Relaxed crystal structures

ZnRh2O4 (Fd-3m), relaxed in PBE:
{"group": "Fd-3m", "origin": 2, "cell": {"a": 8.61}, "sites": [["Zn", "8a", 0.125, 0.125, 0.125], ["Rh", "16d", 0.5, 0.5, 0.5], ["O", "32e", 0.2608, 0.2608, 0.2608]]}

Zn2PtO4 (Imma), relaxed in PBE:
{"group": "Imma", "cell": {"a": 5.958, "b": 6.197, "c": 8.814}, "sites": [["Pt", "4a", 0, 0, 0], ["Zn", "4d", 0.25, 0.25, 0.75], ["Zn", "4e", 0, 0.25, 0.349], ["O", "8h", 0, 0.9813, 0.2312], ["O", "8i", 0.2258, 0.25, 0.0011]]}

Rb2ZnO2 (I4/mmm), relaxed in PBE:
{"group": "I4/mmm", "cell": {"a": 4.222, "c": 13.594}, "sites": [["Rb", "4e", 0, 0, 0.3376], ["Zn", "2a", 0, 0, 0], ["O", "4e", 0, 0, 0.1294]]}

Zn2Pt3O8 (R-3m), relaxed in PBE:
{"group": "R-3m", "cell": {"a": 6.24, "c": 13.958}, "sites": [["Pt", "9e", 0.5, 0, 0], ["Zn", "6c", 0, 0, 0.0999], ["O", "6c", 0, 0, 0.262], ["O", "18h", 0.1776, 0.8224, 0.0751]]}

Rb4ZnO3 (Cc), relaxed in PBE:
{"group": "Cc", "cell": {"a": 13.067, "b": 6.726, "c": 9.934, "beta": 115.76}, "sites": [["Rb", "4a", 0.021, 0.7079, 0.036], ["Rb", "4a", 0.7451, 0.1475, 0.4853], ["Rb", "4a", 0.8435, 0.6721, 0.6484], ["Rb", "4a", 0.1541, 0.7831, 0.7519], ["Zn", "4a", -0.0112, 0.1539, 0.8649], ["O", "4a", 0.8488, 0.017, 0.8146], ["O", "4a", 0.0124, 0.4227, 0.8176], ["O", "4a", 0.1331, 0.009, -0.0186]]}

Rb4ZnO3 (C2/c), relaxed in PBE:
{"group": "C2/c", "cell": {"a": 12.285, "b": 7.051, "c": 10.496, "beta": 121.94}, "sites": [["Rb", "8f", 0.0883, 0.6728, 0.4518], ["Rb", "8f", 0.2358, 0.8427, 0.1394], ["Zn", "4e", 0, 0.0985, 0.25], ["O", "4e", 0, 0.3731, 0.25], ["O", "8f", 0.1625, -0.0312, 0.3407]]}

Cs4ZnO3 (C2/c), relaxed in PBE:
{"group": "C2/c", "cell": {"a": 13.25, "b": 7.142, "c": 11.9, "beta": 126.62}, "sites": [["Cs", "8f", 0.0863, 0.6722, 0.4439], ["Cs", "8f", 0.2385, 0.8311, 0.1433], ["Zn", "4e", 0, 0.0897, 0.25], ["O", "4e", 0, 0.3608, 0.25], ["O", "8f", 0.1565, 0.9586, 0.3302]]}

Zn3TeO6 (R-3), relaxed in PBE:
{"group": "R-3", "cell": {"a": 8.705, "c": 10.766}, "sites": [["Te", "3a", 0, 0, 0], ["Te", "3b", 0, 0, 0.5], ["Zn", "18f", 0.037, 0.2565, 0.2188], ["O", "18f", 0.04, 0.2052, 0.4019], ["O", "18f", 0.1876, 0.1599, 0.1148]]}

Rb4ZnO3 (P-1), relaxed in PBE:
{"group": "P-1", "cell": {"a": 6.991, "b": 7.008, "c": 9.676, "alpha": 79.78, "beta": 69.4, "gamma": 61.24}, "sites": [["Rb", "2i", 0.0172, 0.2441, 0.3929], ["Rb", "2i", 0.2122, 0.214, 0.0046], ["Rb", "2i", 0.2801, 0.643, 0.1492], ["Rb", "2i", 0.4403, 0.1982, 0.6209], ["Zn", "2i", 0.3085, 0.8046, 0.7631], ["O", "2i", 0.1266, 0.0411, 0.6551], ["O", "2i", 0.2693, 0.5457, 0.8136], ["O", "2i", 0.4562, 0.1747, 0.1897]]}
